Relaxed structures: GeI2 on In2Se3-oct

In the stack, the two sheets are strained by up to about 3% to share a cell.

The stack (Ge12I24In26Se39), relaxed in r2SCAN+rVV10:
101
Lattice="14.5919 0 0 -7.296 12.637 0 0 0 27.8702" pbc="T T F"
Se 0 0 7.004
Se 10.663 0.972 7.005
Se 6.735 1.945 7.004
Se 2.807 2.916 7.004
Se -1.123 3.888 7.003
Se 9.54 4.86 7.004
Se 5.613 5.832 7.004
Se 1.683 6.804 7.005
Se -2.246 7.777 7.005
Se 8.418 8.749 7.004
Se 4.49 9.721 7.003
Se 0.562 10.693 7.005
Se -3.367 11.665 7.003
In 8.419 0.325 8.238
In 4.492 1.296 8.237
In 0.56 2.269 8.237
In 11.224 3.242 8.237
In 7.296 4.212 8.236
In 3.368 5.184 8.238
In -0.564 6.156 8.237
In 10.1 7.128 8.238
In 6.172 8.099 8.236
In 2.246 9.071 8.237
In -1.683 10.046 8.237
In -5.611 11.017 8.237
In 5.051 11.988 8.237
Se -0.561 6.156 10.749
Se 2.246 9.073 10.749
Se -1.685 10.045 10.75
Se 8.418 0.324 10.753
Se 4.489 1.296 10.752
Se 0.561 2.268 10.751
Se 11.224 3.24 10.752
Se 7.296 4.212 10.753
Se 3.368 5.185 10.751
Se 10.102 7.128 10.752
Se 6.174 8.101 10.751
Se -5.612 11.017 10.752
Se 5.051 11.989 10.752
In 2.243 0.648 12.433
In 12.909 1.616 12.432
In 8.978 2.591 12.435
In 5.053 3.566 12.432
In 1.123 4.534 12.428
In -2.807 5.505 12.428
In 7.86 6.481 12.433
In 3.932 7.455 12.427
In -0.002 8.426 12.423
In -3.93 9.398 12.432
In 6.737 10.371 12.433
In 2.806 11.342 12.432
In -1.126 12.315 12.431
Se 10.661 0.973 13.748
Se 6.733 1.945 13.75
Se 2.814 2.92 13.742
Se -1.113 3.884 13.736
Se 9.543 4.855 13.747
Se 5.615 5.84 13.744
Se 1.685 6.81 13.721
Se -2.246 7.766 13.73
Se 8.417 8.746 13.748
Se 4.484 9.728 13.74
Se 0.55 10.691 13.733
Se -3.37 11.66 13.746
Se 0.002 0.001 13.751
I 5.178 0.173 17.361
I 12.47 0.169 17.358
I 1.517 2.272 17.365
I 8.824 2.278 17.357
I -2.133 4.389 17.373
I 5.171 4.373 17.363
I 1.522 6.483 17.391
I 8.819 6.493 17.36
I -2.12 8.606 17.381
I 5.179 8.585 17.368
I -5.769 10.704 17.357
I 1.539 10.7 17.377
Ge 0.31 0.17 19.113
Ge 7.604 0.171 19.114
Ge 3.961 2.278 19.115
Ge 11.254 2.277 19.115
Ge 0.312 4.382 19.118
Ge 7.607 4.381 19.112
Ge -3.339 6.485 19.117
Ge 3.959 6.489 19.118
Ge 0.31 8.596 19.122
Ge 7.607 8.595 19.115
Ge -3.338 10.7 19.115
Ge 3.957 10.702 19.116
I 2.741 0.17 20.879
I 10.04 0.169 20.877
I -0.908 2.275 20.879
I 6.39 2.276 20.876
I 2.74 4.381 20.878
I 10.037 4.384 20.876
I -0.907 6.489 20.878
I 6.39 6.488 20.877
I -4.554 8.597 20.879
I 2.743 8.594 20.878
I -0.905 10.702 20.878
I 6.391 10.7 20.88
